Relaxed structures: Pnma NiGe(001) on Pnma Ni2Si(001)

3 cells of NiGe(001) on 3 of Ni2Si(001), with [1-10] along [1-10]; the film is strained by +2.9% and −3.0% in the plane and +0.4% along its normal. The learned potential PET-MAD placed the film on the substrate, for up to three pairs of terminations. DFT then relaxed up to 6 Å on each side of the interface, with the rest of the substrate held and the rest of the film rigid, and the same atoms of each slab alone.

The interface (24 Ge, 72 Ni and 24 Si atoms), relaxed in r2SCAN+rVV10:
120
Lattice="3.698 4.9128 0 -7.396 4.9128 0 0 0 38.4" pbc="T T F"
Ni 0.925 1.605 7.006
Ni -2.773 6.518 7.006
Ni 0.925 6.518 7.006
Si -2.773 3.96 7.215
Si 0.925 3.96 7.215
Si -2.773 8.873 7.215
Ni -4.624 5.164 7.944
Ni -0.926 5.164 7.944
Ni 2.772 5.164 7.944
Ni -0.925 2.745 8.308
Ni -4.623 7.658 8.308
Ni -0.925 7.658 8.308
Si 0.926 1.534 9.174
Si -2.772 6.447 9.174
Si 0.926 6.447 9.174
Ni -2.774 4.099 9.514
Ni 0.924 4.099 9.514
Ni -2.774 9.011 9.514
Ni -0.923 0.856 10.346
Ni -4.621 5.769 10.346
Ni -0.923 5.769 10.346
Si -4.621 3.45 10.677
Si -0.923 3.449 10.677
Si -4.621 8.362 10.677
Ni -2.773 2.253 11.399
Ni 0.925 2.253 11.399
Ni -2.773 7.166 11.399
Ni -6.471 4.702 11.961
Ni -2.774 4.702 11.961
Ni 0.924 4.702 11.961
Si -0.924 1.026 12.608
Si -4.622 5.939 12.608
Si -0.925 5.939 12.608
Ni -4.623 3.296 12.988
Ni -0.925 3.296 12.988
Ni -4.623 8.209 12.988
Ni 0.924 1.616 13.825
Ni -2.774 6.529 13.825
Ni 0.924 6.529 13.825
Si -2.774 3.886 14.205
Si 0.924 3.886 14.205
Si -2.774 8.799 14.205
Ni -4.625 5.121 14.823
Ni 2.761 5.122 14.836
Ni -0.916 5.123 14.864
Ni -0.916 7.572 15.426
Ni -0.912 2.663 15.491
Ni -4.638 7.582 15.466
Si 0.915 1.427 16.112
Si -2.75 6.324 16.084
Si 0.92 6.323 16.105
Ni -2.731 4.058 16.472
Ni -2.804 8.968 16.458
Ni 0.896 4.066 16.552
Ni -4.61 5.748 17.241
Ni -0.928 0.782 17.297
Ni -0.912 5.816 17.4
Si -4.605 3.41 17.608
Si -4.643 8.393 17.806
Si -0.956 3.61 17.858
Ni -2.701 2.173 18.348
Ni -2.827 7.116 18.299
Ni 0.805 2.232 18.375
Ni -6.229 4.737 18.833
Ni -2.955 4.594 18.899
Ni 0.989 4.623 19.092
Si -4.63 6.274 19.441
Si -0.746 0.895 19.58
Ni -1.074 7.798 19.783
Ni -1.127 3.106 20.095
Ni -4.183 8.445 20.146
Si -2.29 5.953 20.497
Ge 0.466 6.478 20.653
Ge 1.015 3.055 21.048
Ge -5.544 4.6 21.128
Ni -3.121 3.841 21.5
Ni 2.016 5.153 21.653
Ni -4.32 6.575 21.738
Ni -0.675 4.787 22.005
Ni -1.77 7.42 22.234
Ni 0.586 1.151 22.44
Ge -1.412 2.449 22.762
Ge -3.859 8.681 22.876
Ge -2.742 5.474 23.099
Ge 0.912 4.871 23.819
Ge -3.962 3.214 23.874
Ge -5.237 6.495 24.036
Ni 0.059 2.751 24.605
Ni -6.096 4.342 24.614
Ni -1.105 6.026 24.596
Ni -2.393 1.909 25.139
Ni 2.511 3.592 25.174
Ni -3.605 5.145 25.253
Ge -0.295 0.777 25.834
Ge -1.496 4.03 25.856
Ge -2.756 7.317 25.859
Ge 1.007 3.023 26.867
Ge -5.156 4.66 26.867
Ge -0.225 6.298 26.867
Ni -3.063 3.512 27.504
Ni 1.868 5.149 27.504
Ni -4.296 6.787 27.504
Ni 0.655 1.065 28.124
Ni -0.578 4.34 28.124
Ni -1.811 7.615 28.124
Ge -1.427 2.211 28.694
Ge -2.66 5.486 28.694
Ge -3.893 8.761 28.694
Ge -3.991 3.22 29.835
Ge 0.94 4.857 29.835
Ge -5.223 6.495 29.835
Ni 0.11 2.734 30.362
Ni -6.053 4.372 30.362
Ni -1.123 6.009 30.362
Ni -2.302 1.941 30.9
Ni 2.629 3.578 30.9
Ni -3.535 5.216 30.9
Ge -0.299 0.764 31.456
Ge -1.532 4.039 31.456
Ge -2.764 7.314 31.456

The strained slab of Pnma NiGe(001) alone (24 Ge and 24 Ni atoms), relaxed in r2SCAN+rVV10:
48
Lattice="3.698 4.9128 0 -7.396 4.9128 0 0 0 24" pbc="T T F"
Ge 1.018 3 6.808
Ge -5.132 4.643 6.803
Ge -0.221 6.276 6.813
Ni -3.112 3.466 7.46
Ni 1.812 5.108 7.459
Ni -4.348 6.751 7.458
Ni 0.66 1.055 8.004
Ni -0.578 4.332 8.007
Ni -1.814 7.62 8.006
Ge -1.424 2.196 8.496
Ge -2.659 5.477 8.49
Ge -3.898 8.752 8.5
Ge -3.984 3.216 9.648
Ge 0.945 4.853 9.649
Ge -5.216 6.49 9.647
Ni 0.074 2.721 10.241
Ni -6.09 4.36 10.241
Ni -1.16 5.998 10.239
Ni -2.369 1.905 10.864
Ni 2.562 3.542 10.865
Ni -3.601 5.18 10.865
Ge -0.269 0.762 11.489
Ge -1.501 4.038 11.487
Ge -2.734 7.313 11.488
Ge 1.024 3.018 12.515
Ge -5.139 4.656 12.515
Ge -0.209 6.293 12.515
Ni -3.046 3.507 13.152
Ni 1.884 5.145 13.152
Ni -4.279 6.782 13.152
Ni 0.671 1.06 13.772
Ni -0.561 4.335 13.772
Ni -1.794 7.61 13.772
Ge -1.411 2.206 14.342
Ge -2.643 5.481 14.342
Ge -3.876 8.756 14.342
Ge -3.974 3.215 15.482
Ge 0.957 4.853 15.482
Ge -5.207 6.49 15.482
Ni 0.127 2.729 16.01
Ni -6.037 4.367 16.01
Ni -1.106 6.004 16.01
Ni -2.285 1.936 16.548
Ni 2.645 3.574 16.548
Ni -3.518 5.211 16.548
Ge -0.282 0.759 17.104
Ge -1.515 4.034 17.104
Ge -2.748 7.309 17.104

The interface (24 Ge, 72 Ni and 24 Si atoms), relaxed in r2SCAN+rVV10:
120
Lattice="3.698 4.9128 0 -7.396 4.9128 0 0 0 38.4" pbc="T T F"
Ni -6.473 4.707 6.964
Ni -2.775 4.707 6.964
Ni 0.923 4.707 6.964
Si -0.926 0.964 7.447
Si -4.623 5.877 7.447
Si -0.926 5.877 7.447
Ni -4.625 3.278 7.826
Ni -0.927 3.278 7.826
Ni -4.625 8.191 7.826
Ni 0.923 1.688 8.621
Ni -2.775 6.601 8.621
Ni 0.923 6.601 8.621
Si -2.774 3.917 9.046
Si 0.924 3.917 9.046
Si -2.774 8.83 9.046
Ni -4.625 5.171 9.735
Ni -0.927 5.171 9.735
Ni 2.771 5.171 9.735
Ni -0.926 2.707 10.288
Ni -4.624 7.62 10.288
Ni -0.926 7.62 10.288
Si 0.924 1.476 10.926
Si -2.774 6.389 10.926
Si 0.924 6.389 10.926
Ni -2.775 4.104 11.319
Ni 0.923 4.104 11.319
Ni -2.775 9.017 11.319
Ni -0.924 0.84 12.153
Ni -4.622 5.753 12.153
Ni -0.925 5.753 12.153
Si -4.623 3.483 12.533
Si -0.925 3.483 12.533
Si -4.623 8.396 12.533
Ni -2.773 2.246 13.179
Ni 0.924 2.246 13.179
Ni -2.774 7.159 13.179
Ni -6.471 4.702 13.787
Ni -2.774 4.702 13.787
Ni 0.924 4.702 13.787
Si -0.924 1.026 14.434
Si -4.622 5.939 14.434
Si -0.925 5.939 14.434
Ni -4.62 3.315 14.818
Ni -0.918 3.304 14.836
Ni -4.629 8.218 14.819
Ni -2.775 6.546 15.636
Ni 0.924 6.555 15.604
Ni 0.928 1.643 15.659
Si -2.755 8.803 16.028
Si -2.786 3.896 16.062
Si 0.92 3.889 16.079
Ni 2.801 5.141 16.645
Ni -0.933 5.132 16.654
Ni -4.623 5.184 16.703
Ni -4.631 7.641 17.332
Ni -0.849 7.624 17.314
Ni -1.037 2.658 17.388
Si 0.92 6.119 17.772
Si -2.778 6.423 17.886
Si 0.879 1.488 17.958
Ni -2.777 4.246 18.338
Ni -2.702 9.044 18.282
Ni 0.841 3.973 18.399
Ni -0.953 5.845 19.149
Ni 2.772 5.492 19.172
Ni -4.672 5.788 19.242
Ni -2.629 2.213 19.713
Si -4.473 3.437 19.651
Si -4.799 8.198 19.685
Si -0.959 3.693 19.756
Ni -2.772 7.342 19.995
Ni 0.717 2.164 20.267
Ge -6.436 4.732 20.713
Ni 0.951 4.701 20.857
Ge -2.447 5.468 21.206
Ge -1.389 1.586 21.522
Ni -4.532 6.784 21.708
Ni -3.314 3.36 21.795
Ni -0.902 3.91 22.224
Ni -2.074 7.649 22.321
Ni 0.597 1.062 22.628
Ge 1.33 3.307 22.826
Ge -0.148 6.202 22.813
Ge -4.768 4.746 23.036
Ge -3.576 7.043 23.944
Ge -2.354 3.7 24.034
Ge 2.612 5.384 24.073
Ni -0.196 2.617 24.602
Ni -2.693 9.149 24.65
Ni -1.503 5.856 24.677
Ni 2.224 3.413 25.214
Ni 0.976 6.641 25.223
Ni -3.933 5.079 25.261
Ge 0.099 4.54 25.895
Ge -6.05 6.207 25.88
Ge -1.102 7.838 25.875
Ge -1.178 2.297 26.905
Ge -2.411 5.572 26.905
Ge -3.644 8.848 26.905
Ni -3.271 3.446 27.543
Ni 1.659 5.083 27.543
Ni -4.504 6.721 27.543
Ni 0.407 0.98 28.163
Ni -0.826 4.255 28.163
Ni -2.058 7.531 28.163
Ge 1.256 3.11 28.732
Ge -4.907 4.747 28.732
Ge 0.024 6.385 28.732
Ge -2.344 3.738 29.873
Ge 2.587 5.376 29.873
Ge -3.576 7.013 29.873
Ni -0.281 2.586 30.401
Ni -1.514 5.862 30.401
Ni -2.746 9.137 30.401
Ni 2.131 3.38 30.938
Ni -4.032 5.017 30.938
Ni 0.898 6.655 30.938
Ge 0.128 4.556 31.494
Ge -6.035 6.194 31.494
Ge -1.105 7.832 31.494

The interface (24 Ge, 72 Ni and 24 Si atoms), relaxed in r2SCAN+rVV10:
120
Lattice="3.698 4.9128 0 -7.396 4.9128 0 0 0 38.4" pbc="T T F"
Ni -4.622 5.027 6.918
Ni -0.924 5.027 6.918
Ni 2.774 5.027 6.918
Ni -0.925 2.608 7.376
Ni -4.623 7.521 7.376
Ni -0.926 7.521 7.376
Si 0.924 1.34 7.692
Si -2.774 6.252 7.692
Si 0.924 6.253 7.692
Ni -2.774 4.005 8.236
Ni 0.924 4.005 8.236
Ni -2.774 8.918 8.236
Ni -0.925 0.775 9.171
Ni -4.623 5.688 9.171
Ni -0.925 5.688 9.171
Si -4.622 3.423 9.482
Si -0.923 3.423 9.482
Si -4.622 8.336 9.482
Ni -2.773 2.183 10.134
Ni 0.925 2.183 10.134
Ni -2.773 7.096 10.134
Ni -6.473 4.636 10.722
Ni -2.775 4.636 10.722
Ni 0.923 4.636 10.722
Si -0.924 0.967 11.4
Si -4.622 5.88 11.4
Si -0.924 5.88 11.4
Ni -4.623 3.257 11.764
Ni -0.925 3.257 11.764
Ni -4.623 8.17 11.764
Ni 0.924 1.616 12.594
Ni -2.774 6.529 12.594
Ni 0.924 6.529 12.594
Si -2.774 3.886 12.974
Si 0.924 3.886 12.974
Si -2.774 8.799 12.974
Ni -4.622 5.123 13.62
Ni -0.925 5.123 13.62
Ni 2.773 5.123 13.62
Ni -0.925 2.667 14.228
Ni -4.622 7.58 14.228
Ni -0.924 7.58 14.228
Si 0.932 1.401 14.858
Si -2.782 6.333 14.874
Si 0.924 6.35 14.87
Ni 0.915 4.076 15.235
Ni -2.79 4.059 15.274
Ni -2.746 8.962 15.264
Ni -0.922 0.809 16.065
Ni -4.626 5.729 16.111
Ni -0.925 5.758 16.075
Si -4.62 8.374 16.428
Si -0.925 3.492 16.497
Si -4.623 3.474 16.578
Ni -2.762 2.237 17.11
Ni 0.899 2.221 17.063
Ni -2.766 7.125 17.11
Ni 0.921 4.683 17.686
Ni -6.488 4.655 17.776
Ni -2.736 4.665 17.77
Si -0.925 1.038 18.312
Si -0.907 5.963 18.335
Si -4.632 5.783 18.424
Ni -4.639 8.045 18.649
Ni -0.904 3.298 18.851
Ni -4.616 3.338 18.995
Ni 0.894 1.637 19.516
Ni -2.769 6.459 19.592
Ni 0.954 6.51 19.552
Si 1.185 4.182 19.88
Si -2.723 4.146 20.033
Si -2.974 8.776 19.961
Ge -0.917 6.838 21.058
Ni -4.787 7.526 21.059
Ge -0.594 3.17 21.251
Ge -6.221 5.646 21.633
Ni -4.218 4.084 21.825
Ni 0.662 5.272 21.84
Ni -1.952 5 22.109
Ni -2.802 8.187 22.242
Ni -0.744 1.431 22.76
Ge 2.345 4.077 22.946
Ge -3.895 6.149 22.945
Ge -2.718 2.659 23.04
Ge -0.4 5.237 23.987
Ge -5.157 3.667 24.084
Ge 0.924 2.018 24.174
Ni -2.373 6.464 24.695
Ni -3.625 9.688 24.715
Ni -1.183 3.141 24.801
Ni 1.298 4.005 25.27
Ni -4.825 5.636 25.283
Ni 0.08 7.206 25.3
Ge -2.752 4.471 25.949
Ge -1.506 1.17 25.966
Ge -3.967 7.756 25.972
Ge -0.212 3.456 26.981
Ge -6.375 5.094 26.981
Ge -1.445 6.731 26.981
Ni -4.282 3.945 27.619
Ni 0.648 5.583 27.619
Ni -5.515 7.22 27.619
Ni -0.564 1.498 28.239
Ni -1.797 4.773 28.239
Ni -3.03 8.048 28.239
Ge -2.647 2.644 28.808
Ge 2.284 4.281 28.808
Ge -3.879 5.919 28.808
Ge 0.953 2.015 29.949
Ge -5.21 3.653 29.949
Ge -0.279 5.29 29.949
Ni -1.109 3.167 30.477
Ni -2.342 6.442 30.477
Ni -3.575 9.717 30.477
Ni -3.521 2.374 31.014
Ni 1.409 4.011 31.014
Ni -4.754 5.649 31.014
Ge -1.518 1.197 31.57
Ge -2.751 4.472 31.57
Ge -3.984 7.747 31.57
